Relaxed structures from a DFT study of Ru(Me-amd)2(CO) adsorbed on Al-terminated RuAl(100)

They can include metastable forms and reference structures, such as a clean host or a free molecule. Learned potentials proposed many of the starting structures, and made any amorphous part.

A slab (Al72C9H18N4ORu55), relaxed in rev-vdW-DF2 with the first 72 atoms held:
159
Lattice="12.6974 0 0 0 12.6974 0 0 0 27.5" pbc="T T F"
Al 0 0 6
Al 4.233 0 6
Al 8.465 0 6
Al 2.116 2.116 6
Al 6.349 2.116 6
Al 10.581 2.116 6
Al 0 4.233 6
Al 4.233 4.233 6
Al 8.465 4.233 6
Al 2.116 6.349 6
Al 6.349 6.349 6
Al 10.581 6.349 6
Al 0 8.465 6
Al 4.233 8.465 6
Al 8.465 8.465 6
Al 2.116 10.581 6
Al 6.349 10.581 6
Al 10.581 10.581 6
Ru 2.116 0 7.496
Ru 6.349 0 7.496
Ru 10.581 0 7.496
Ru 0 2.116 7.496
Ru 4.233 2.116 7.496
Ru 8.465 2.116 7.496
Ru 2.116 4.233 7.496
Ru 6.349 4.233 7.496
Ru 10.581 4.233 7.496
Ru 0 6.349 7.496
Ru 4.233 6.349 7.496
Ru 8.465 6.349 7.496
Ru 2.116 8.465 7.496
Ru 6.349 8.465 7.496
Ru 10.581 8.465 7.496
Ru 0 10.581 7.496
Ru 4.233 10.581 7.496
Ru 8.465 10.581 7.496
Al 0 0 8.993
Al 4.233 0 8.993
Al 8.465 0 8.993
Al 2.116 2.116 8.993
Al 6.349 2.116 8.993
Al 10.581 2.116 8.993
Al 0 4.233 8.993
Al 4.233 4.233 8.993
Al 8.465 4.233 8.993
Al 2.116 6.349 8.993
Al 6.349 6.349 8.993
Al 10.581 6.349 8.993
Al 0 8.465 8.993
Al 4.233 8.465 8.993
Al 8.465 8.465 8.993
Al 2.116 10.581 8.993
Al 6.349 10.581 8.993
Al 10.581 10.581 8.993
Ru 2.116 0 10.489
Ru 6.349 0 10.489
Ru 10.581 0 10.489
Ru 0 2.116 10.489
Ru 4.233 2.116 10.489
Ru 8.465 2.116 10.489
Ru 2.116 4.233 10.489
Ru 6.349 4.233 10.489
Ru 10.581 4.233 10.489
Ru 0 6.349 10.489
Ru 4.233 6.349 10.489
Ru 8.465 6.349 10.489
Ru 2.116 8.465 10.489
Ru 6.349 8.465 10.489
Ru 10.581 8.465 10.489
Ru 0 10.581 10.489
Ru 4.233 10.581 10.489
Ru 8.465 10.581 10.489
Al 4.235 0.002 11.947
Al 4.232 8.466 11.947
Al 2.115 10.579 11.944
Al 8.467 0.017 11.984
Al 12.679 0 11.955
Al 2.127 2.123 11.954
Al 6.375 2.119 11.981
Al 10.575 2.104 11.977
Al 4.226 4.23 11.956
Al 8.458 4.216 11.98
Al 12.694 4.239 11.966
Al 2.112 6.344 11.952
Al 6.354 6.343 11.954
Al 10.583 6.349 11.953
Al 0 8.456 11.953
Al 8.461 8.471 11.961
Al 6.356 10.579 11.954
Al 10.576 10.592 11.958
Ru 6.35 0.009 13.503
Ru 0.008 2.134 13.5
Ru 4.25 2.114 13.525
Ru 6.359 4.215 13.533
Ru 10.574 4.221 13.494
Ru 8.463 6.331 13.534
Ru 12.695 6.331 13.543
Ru 4.236 6.354 13.505
Ru 2.115 8.467 13.523
Ru 6.344 8.462 13.528
Ru 10.577 8.467 13.512
Ru 0.005 10.572 13.517
Ru 4.227 10.577 13.512
Ru 2.122 12.692 13.506
Ru 10.547 0.013 13.571
Ru 8.501 2.112 13.587
Ru 2.081 4.235 13.553
Ru 8.46 10.612 13.554
Al 12.696 0.011 14.721
Al 4.221 4.235 14.73
Al 4.25 -0.001 14.759
Al 2.119 2.111 14.761
Al 6.349 6.327 14.77
Al 10.574 6.331 14.753
Al 2.127 6.353 14.755
Al 4.231 8.463 14.774
Al 8.464 8.469 14.761
Al 12.69 8.45 14.767
Al 2.116 10.584 14.771
Al 6.336 10.598 14.756
Al 10.588 10.586 14.759
Al 6.372 2.098 14.9
Al 10.67 2.143 14.914
Al 8.476 4.217 14.919
Al 12.634 4.213 14.928
Al 8.39 0.045 14.974
N 6.624 2.122 16.849
Ru 8.747 2.536 16.817
N 8.043 0.203 16.935
H 10.817 0.166 16.945
N 10.966 2.258 16.899
H 5.553 3.915 16.95
N 12.309 4.196 16.912
H 0.764 5.942 17.014
H 9.162 11.136 17.118
C 11.213 0.97 17.578
C 7.334 1.179 17.624
C 5.763 3.049 17.596
C 11.614 3.298 17.57
H 12.302 0.802 17.7
C 0.207 5.286 17.695
C 8.537 11.784 17.75
H 4.806 2.566 17.86
C 8.764 4.003 17.908
H 7.698 11.164 18.113
H 12.133 5.901 18.187
H 6.25 3.443 18.5
H 0.9 4.904 18.461
O 8.813 5.001 18.536
H 10.733 0.905 18.567
H 9.138 12.1 18.617
H 6.108 0.182 19.077
C 6.93 0.924 19.053
C 11.547 3.336 19.075
H 11.337 4.355 19.424
H 6.583 1.831 19.55
H 10.75 2.689 19.452
H 12.509 3.023 19.515
H 7.761 0.523 19.642

A slab (Al72C9H18N4ORu55), relaxed in rev-vdW-DF2 with the first 72 atoms held:
159
Lattice="12.6974 0 0 0 12.6974 0 0 0 27.5" pbc="T T F"
Al 0 0 6
Al 4.233 0 6
Al 8.465 0 6
Al 2.116 2.116 6
Al 6.349 2.116 6
Al 10.581 2.116 6
Al 0 4.233 6
Al 4.233 4.233 6
Al 8.465 4.233 6
Al 2.116 6.349 6
Al 6.349 6.349 6
Al 10.581 6.349 6
Al 0 8.465 6
Al 4.233 8.465 6
Al 8.465 8.465 6
Al 2.116 10.581 6
Al 6.349 10.581 6
Al 10.581 10.581 6
Ru 2.116 0 7.496
Ru 6.349 0 7.496
Ru 10.581 0 7.496
Ru 0 2.116 7.496
Ru 4.233 2.116 7.496
Ru 8.465 2.116 7.496
Ru 2.116 4.233 7.496
Ru 6.349 4.233 7.496
Ru 10.581 4.233 7.496
Ru 0 6.349 7.496
Ru 4.233 6.349 7.496
Ru 8.465 6.349 7.496
Ru 2.116 8.465 7.496
Ru 6.349 8.465 7.496
Ru 10.581 8.465 7.496
Ru 0 10.581 7.496
Ru 4.233 10.581 7.496
Ru 8.465 10.581 7.496
Al 0 0 8.993
Al 4.233 0 8.993
Al 8.465 0 8.993
Al 2.116 2.116 8.993
Al 6.349 2.116 8.993
Al 10.581 2.116 8.993
Al 0 4.233 8.993
Al 4.233 4.233 8.993
Al 8.465 4.233 8.993
Al 2.116 6.349 8.993
Al 6.349 6.349 8.993
Al 10.581 6.349 8.993
Al 0 8.465 8.993
Al 4.233 8.465 8.993
Al 8.465 8.465 8.993
Al 2.116 10.581 8.993
Al 6.349 10.581 8.993
Al 10.581 10.581 8.993
Ru 2.116 0 10.489
Ru 6.349 0 10.489
Ru 10.581 0 10.489
Ru 0 2.116 10.489
Ru 4.233 2.116 10.489
Ru 8.465 2.116 10.489
Ru 2.116 4.233 10.489
Ru 6.349 4.233 10.489
Ru 10.581 4.233 10.489
Ru 0 6.349 10.489
Ru 4.233 6.349 10.489
Ru 8.465 6.349 10.489
Ru 2.116 8.465 10.489
Ru 6.349 8.465 10.489
Ru 10.581 8.465 10.489
Ru 0 10.581 10.489
Ru 4.233 10.581 10.489
Ru 8.465 10.581 10.489
Al 6.344 6.353 11.94
Al 8.468 8.471 11.945
Al 10.581 10.578 11.949
Al 0.003 12.691 11.948
Al 4.238 0.007 11.957
Al 8.456 0.007 11.957
Al 2.114 2.132 11.975
Al 6.337 2.109 11.975
Al 10.56 2.12 11.958
Al 0.023 4.236 11.982
Al 4.227 4.227 11.97
Al 8.479 4.221 11.954
Al 2.106 6.337 11.98
Al 10.598 6.347 11.952
Al 0.007 8.454 11.964
Al 4.228 8.465 11.951
Al 2.112 10.575 11.961
Al 6.35 10.598 11.956
Ru 2.107 0.018 13.525
Ru 4.207 2.135 13.537
Ru 12.691 2.118 13.497
Ru 6.358 4.22 13.491
Ru 10.601 4.229 13.53
Ru 4.219 6.342 13.498
Ru 8.477 6.355 13.496
Ru 6.354 8.482 13.52
Ru 10.585 8.468 13.523
Ru 4.23 10.581 13.51
Ru 8.464 10.582 13.526
Ru 12.693 10.572 13.531
Ru 10.576 12.691 13.502
Ru 6.349 0.033 13.56
Ru 8.422 2.115 13.573
Ru 2.151 4.226 13.57
Ru 0.023 6.32 13.555
Ru 2.118 8.435 13.557
Al 4.222 0.012 14.738
Al 6.353 6.345 14.69
Al 10.59 6.346 14.746
Al 12.687 0.015 14.752
Al 10.579 2.111 14.754
Al 8.467 4.246 14.76
Al 0.003 8.438 14.782
Al 4.237 8.453 14.759
Al 8.468 8.461 14.77
Al 2.118 10.584 14.761
Al 6.34 10.602 14.77
Al 10.58 10.583 14.777
Al 8.474 12.692 14.775
Al 2.066 2.135 14.92
Al 0.031 4.185 14.908
Al 4.315 4.255 14.904
Al 2.136 6.295 14.949
Al 6.257 2.174 14.956
Ru 2.403 4.503 16.841
N 1.817 2.284 16.879
N 0.281 4.106 16.861
N 4.656 4.345 16.872
H 4.867 6.441 16.87
N 5.856 2.308 16.96
H 11.93 5.906 17.038
H 6.926 0.513 17.121
H 3.367 0.888 17.076
H 6.365 5.548 17.325
C 5.259 5.578 17.426
C 1.006 3.154 17.616
C 5.19 3.255 17.583
C 12.118 5.006 17.643
C 2.527 1.275 17.674
C 6.405 1.219 17.781
H 1.868 0.42 17.907
H 11.149 4.526 17.863
C 2.404 6.004 17.895
H 5.612 0.66 18.305
H 7.119 1.598 18.529
H 5.012 5.737 18.487
H 2.934 1.681 18.611
H 12.597 5.339 18.575
O 2.4 6.974 18.566
H 12.483 1.95 18.895
C 0.537 2.757 18.99
C 5.072 3.269 19.086
H 4.279 3.961 19.395
H 4.841 2.272 19.483
H 0.072 3.591 19.522
H 1.353 2.383 19.615
H 6.026 3.578 19.55

A slab (Al72C9H18N4ORu55), relaxed in rev-vdW-DF2 with the first 72 atoms held:
159
Lattice="12.6974 0 0 0 12.6974 0 0 0 27.5" pbc="T T F"
Al 0 0 6
Al 4.233 0 6
Al 8.465 0 6
Al 2.116 2.116 6
Al 6.349 2.116 6
Al 10.581 2.116 6
Al 0 4.233 6
Al 4.233 4.233 6
Al 8.465 4.233 6
Al 2.116 6.349 6
Al 6.349 6.349 6
Al 10.581 6.349 6
Al 0 8.465 6
Al 4.233 8.465 6
Al 8.465 8.465 6
Al 2.116 10.581 6
Al 6.349 10.581 6
Al 10.581 10.581 6
Ru 2.116 0 7.496
Ru 6.349 0 7.496
Ru 10.581 0 7.496
Ru 0 2.116 7.496
Ru 4.233 2.116 7.496
Ru 8.465 2.116 7.496
Ru 2.116 4.233 7.496
Ru 6.349 4.233 7.496
Ru 10.581 4.233 7.496
Ru 0 6.349 7.496
Ru 4.233 6.349 7.496
Ru 8.465 6.349 7.496
Ru 2.116 8.465 7.496
Ru 6.349 8.465 7.496
Ru 10.581 8.465 7.496
Ru 0 10.581 7.496
Ru 4.233 10.581 7.496
Ru 8.465 10.581 7.496
Al 0 0 8.993
Al 4.233 0 8.993
Al 8.465 0 8.993
Al 2.116 2.116 8.993
Al 6.349 2.116 8.993
Al 10.581 2.116 8.993
Al 0 4.233 8.993
Al 4.233 4.233 8.993
Al 8.465 4.233 8.993
Al 2.116 6.349 8.993
Al 6.349 6.349 8.993
Al 10.581 6.349 8.993
Al 0 8.465 8.993
Al 4.233 8.465 8.993
Al 8.465 8.465 8.993
Al 2.116 10.581 8.993
Al 6.349 10.581 8.993
Al 10.581 10.581 8.993
Ru 2.116 0 10.489
Ru 6.349 0 10.489
Ru 10.581 0 10.489
Ru 0 2.116 10.489
Ru 4.233 2.116 10.489
Ru 8.465 2.116 10.489
Ru 2.116 4.233 10.489
Ru 6.349 4.233 10.489
Ru 10.581 4.233 10.489
Ru 0 6.349 10.489
Ru 4.233 6.349 10.489
Ru 8.465 6.349 10.489
Ru 2.116 8.465 10.489
Ru 6.349 8.465 10.489
Ru 10.581 8.465 10.489
Ru 0 10.581 10.489
Ru 4.233 10.581 10.489
Ru 8.465 10.581 10.489
Al 2.116 6.349 11.94
Al 10.582 6.349 11.948
Al 8.466 8.467 11.949
Al 2.113 10.567 11.93
Al 4.267 0.009 11.965
Al 8.465 0.005 11.988
Al 12.668 0.005 11.959
Al 2.119 2.15 11.965
Al 6.335 2.101 11.993
Al 10.574 2.104 11.978
Al 0.001 4.219 11.962
Al 4.239 4.211 11.975
Al 8.467 4.223 11.955
Al 6.347 6.347 11.95
Al 4.238 8.46 11.951
Al 12.692 8.471 11.95
Al 6.357 10.602 11.963
Al 10.577 10.594 11.96
Ru 2.114 0.02 13.383
Ru 2.137 4.249 13.5
Ru 6.345 4.219 13.509
Ru 10.583 4.232 13.524
Ru 4.237 6.333 13.529
Ru 8.47 6.351 13.515
Ru 12.689 6.353 13.524
Ru 2.115 8.455 13.493
Ru 6.354 8.466 13.521
Ru 10.58 8.466 13.525
Ru 4.241 10.593 13.51
Ru 8.468 10.58 13.521
Ru 12.689 10.604 13.528
Ru 6.297 0.026 13.638
Ru 0.013 2.084 13.575
Ru 4.219 2.088 13.576
Ru 8.436 2.115 13.555
Ru 10.64 12.696 13.612
Al 2.113 6.349 14.74
Al 2.121 10.585 14.674
Al 10.573 2.129 14.791
Al 0.026 4.223 14.758
Al 8.449 4.237 14.767
Al 6.352 6.329 14.754
Al 10.579 6.346 14.774
Al 0.009 8.486 14.762
Al 4.227 8.465 14.754
Al 8.464 8.465 14.777
Al 6.347 10.581 14.773
Al 10.584 10.568 14.79
Al 8.471 12.692 14.765
Al 2.107 2.18 14.877
Al 4.261 4.21 14.894
Al 4.029 12.665 14.926
Al 6.291 2.169 14.976
Al 0.227 12.685 14.965
Ru 3.67 1.984 16.833
N 6.05 2.36 16.939
N 4.361 4.039 16.852
N 0.9 12.412 16.892
N 3.323 12.477 16.923
H 2.689 5.29 16.983
H 7.411 0.784 17.146
H 5.384 12.178 17.131
H 11.523 12.632 17.123
C 2.069 12.205 17.49
C 5.217 3.23 17.622
C 3.556 5.012 17.603
H 4.422 10.819 17.736
C 4.466 11.922 17.678
C 12.382 12.292 17.722
C 6.989 1.592 17.763
H 4.141 5.924 17.81
C 2.243 2.254 17.939
H 12.176 11.25 18.021
H 7.83 2.222 18.105
H 3.15 4.6 18.538
H 12.439 0.238 18.613
H 6.511 1.126 18.639
O 1.284 2.438 18.602
H 4.55 12.345 18.693
H 2.649 10.693 18.909
C 2.103 11.648 18.894
C 5.556 3.61 19.039
H 6.447 4.268 19.03
H 1.111 11.471 19.307
H 4.745 4.146 19.536
H 5.795 2.733 19.649
H 2.635 12.341 19.563
